Relaxed crystal structures

CsH (Fm-3m), relaxed in PBE:
{"group": "Fm-3m", "cell": {"a": 6.435}, "sites": [["Cs", "4a", 0, 0, 0], ["H", "4b", 0.5, 0.5, 0.5]]}

Cs2CaH4 (I4/mmm), relaxed in PBE:
{"group": "I4/mmm", "cell": {"a": 4.62, "c": 15.611}, "sites": [["Cs", "4e", 0, 0, 0.3527], ["Ca", "2a", 0, 0, 0], ["H", "4c", 0, 0.5, 0], ["H", "4e", 0, 0, 0.1477]]}

CsCaH3 (Pm-3m), relaxed in PBE:
{"group": "Pm-3m", "cell": {"a": 4.623}, "sites": [["Cs", "1a", 0, 0, 0], ["Ca", "1b", 0.5, 0.5, 0.5], ["H", "3c", 0, 0.5, 0.5]]}

Cs2MgH4 (I4/mmm), relaxed in PBE:
{"group": "I4/mmm", "cell": {"a": 4.329, "c": 15.075}, "sites": [["Cs", "4e", 0, 0, 0.3569], ["Mg", "2a", 0, 0, 0], ["H", "4c", 0, 0.5, 0], ["H", "4e", 0, 0, 0.1294]]}

Cs3YH6 (P21/c), relaxed in PBE:
{"group": "P2_1/n", "cell": {"a": 7.137, "b": 7.208, "c": 10.091, "beta": 89.59}, "sites": [["Y", "2a", 0, 0, 0], ["Cs", "2d", 0, 0, 0.5], ["Cs", "4e", 0.5083, 0.9701, 0.2506], ["H", "4e", 0.0789, 0.0351, 0.2075], ["H", "4e", 0.7576, 0.1785, 0.037], ["H", "4e", 0.172, 0.2423, 0.9497]]}

Cs2NaYH6 (Fm-3m), relaxed in PBE:
{"group": "Fm-3m", "cell": {"a": 9.311}, "sites": [["Y", "4a", 0, 0, 0], ["Na", "4b", 0.5, 0.5, 0.5], ["Cs", "8c", 0.25, 0.25, 0.25], ["H", "24e", 0.2355, 0, 0]]}

Cs3Ca2H7 (I4/mmm), relaxed in PBE:
{"group": "I4/mmm", "cell": {"a": 4.622, "c": 24.864}, "sites": [["Cs", "2b", 0, 0, 0.5], ["Cs", "4e", 0, 0, 0.3145], ["Ca", "4e", 0, 0, 0.0934], ["H", "2a", 0, 0, 0], ["H", "8g", 0, 0.5, 0.0937], ["H", "4e", 0, 0, 0.1857]]}

CsLiH2 (P4/nmm), relaxed in PBE:
{"group": "P4/nmm", "origin": 2, "cell": {"a": 4.227, "c": 8.48}, "sites": [["Cs", "2c", 0.25, 0.25, 0.6889], ["Li", "2c", 0.25, 0.25, 0.0737], ["H", "2a", 0.75, 0.25, 0], ["H", "2c", 0.25, 0.25, 0.2966]]}

Cs3Ca2H6 (I4/mmm), relaxed in PBE:
{"group": "I4/mmm", "cell": {"a": 4.606, "c": 25.717}, "sites": [["Cs", "2b", 0, 0, 0.5], ["Cs", "4e", 0, 0, 0.313], ["Ca", "4e", 0, 0, 0.0997], ["H", "8g", 0, 0.5, 0.0982], ["H", "4e", 0, 0, 0.1876]]}

Cs3Sr2H7 (I4/mmm), relaxed in PBE:
{"group": "I4/mmm", "cell": {"a": 4.869, "c": 25.591}, "sites": [["Cs", "2b", 0, 0, 0.5], ["Cs", "4e", 0, 0, 0.3133], ["Sr", "4e", 0, 0, 0.096], ["H", "2a", 0, 0, 0], ["H", "8g", 0, 0.5, 0.0954], ["H", "4e", 0, 0, 0.1926]]}
